Relaxed structures: LiAg2Cl3

The Li and Ag atoms of LiAg2Cl3 were arranged in different patterns on the sites that they share. All patterns used one cell of 12 atoms with 6 of these sites, and the atoms and the lattice relaxed.

LiAg2Cl3 (Fmmm), relaxed in r2SCAN (VASP):
{"group": "Fmmm", "cell": {"a": 5.459, "b": 5.463, "c": 16.282}, "sites": [["Ag", "8i", 0, 0, 0.3316], ["Cl", "4b", 0, 0, 0.5], ["Cl", "8i", 0, 0, 0.1599], ["Li", "4a", 0, 0, 0]]}

LiAg2Cl3 (started in Fmmm), relaxed in PBEsol (VASP) (doubtful: it relaxed to a cell whose proportions differ from the given one's by over 8%):
{"group": "I4/mmm", "cell": {"a": 3.799, "c": 16.118}, "sites": [["Ag", "4e", 0, 0, 0.3331], ["Cl", "2b", 0, 0, 0.5], ["Cl", "4e", 0, 0, 0.162], ["Li", "2a", 0, 0, 0]]}

LiAg2Cl3 (started in Fmmm), relaxed in LDA (GPAW):
{"group": "I4/mmm", "cell": {"a": 3.74, "c": 15.871}, "sites": [["Ag", "4e", 0, 0, 0.3333], ["Cl", "2b", 0, 0, 0.5], ["Cl", "4e", 0, 0, 0.1624], ["Li", "2a", 0, 0, 0]]}

LiAg2Cl3 (Fmmm), relaxed in revTPSS (VASP):
{"group": "Fmmm", "cell": {"a": 5.442, "b": 5.443, "c": 16.238}, "sites": [["Ag", "8i", 0, 0, 0.3302], ["Cl", "4b", 0, 0, 0.5], ["Cl", "8i", 0, 0, 0.1594], ["Li", "4a", 0, 0, 0]]}

LiAg2Cl3 (Cmmm), unstable to distortion according to a learned potential, relaxed in PBEsol (VASP) (doubtful: it relaxed to a cell whose proportions differ from the given one's by over 8%):
{"group": "Cmmm", "cell": {"a": 5.375, "b": 16.152, "c": 5.37}, "sites": [["Ag", "2b", 0, 0.5, 0], ["Ag", "2d", 0, 0, 0.5], ["Ag", "4j", 0, 0.3321, 0.5], ["Cl", "2a", 0, 0, 0], ["Cl", "2c", 0, 0.5, 0.5], ["Cl", "4i", 0, 0.3264, 0], ["Cl", "4j", 0, 0.165, 0.5], ["Li", "4i", 0, 0.1679, 0]]}

LiAg2Cl3 (Cmcm), relaxed in PBEsol (VASP) (doubtful: it relaxed to a cell whose proportions differ from the given one's by over 8%):
{"group": "Cmcm", "cell": {"a": 5.372, "b": 16.132, "c": 5.332}, "sites": [["Ag", "4c", 0, 0.0853, 0.75], ["Ag", "4c", 0, 0.2546, 0.25], ["Cl", "4c", 0, 0.0856, 0.25], ["Cl", "4c", 0, 0.2609, 0.75], ["Cl", "4c", 0, 0.4247, 0.25], ["Li", "4c", 0, 0.4188, 0.75]]}

LiAg2Cl3 (Cmcm), relaxed in LDA (GPAW):
{"group": "Cmcm", "cell": {"a": 5.285, "b": 15.863, "c": 5.256}, "sites": [["Ag", "4c", 0, 0.0848, 0.75], ["Ag", "4c", 0, 0.2553, 0.25], ["Cl", "4c", 0, 0.0859, 0.25], ["Cl", "4c", 0, 0.26, 0.75], ["Cl", "4c", 0, 0.4249, 0.25], ["Li", "4c", 0, 0.4183, 0.75]]}

LiAg2Cl3 (Cmcm), relaxed in revTPSS (VASP):
{"group": "Cmcm", "cell": {"a": 5.43, "b": 16.324, "c": 5.388}, "sites": [["Ag", "4c", 0, 0.0916, 0.75], ["Ag", "4c", 0, 0.2533, 0.25], ["Cl", "4c", 0, 0.0834, 0.25], ["Cl", "4c", 0, 0.2667, 0.75], ["Cl", "4c", 0, 0.4251, 0.25], ["Li", "4c", 0, 0.4217, 0.75]]}
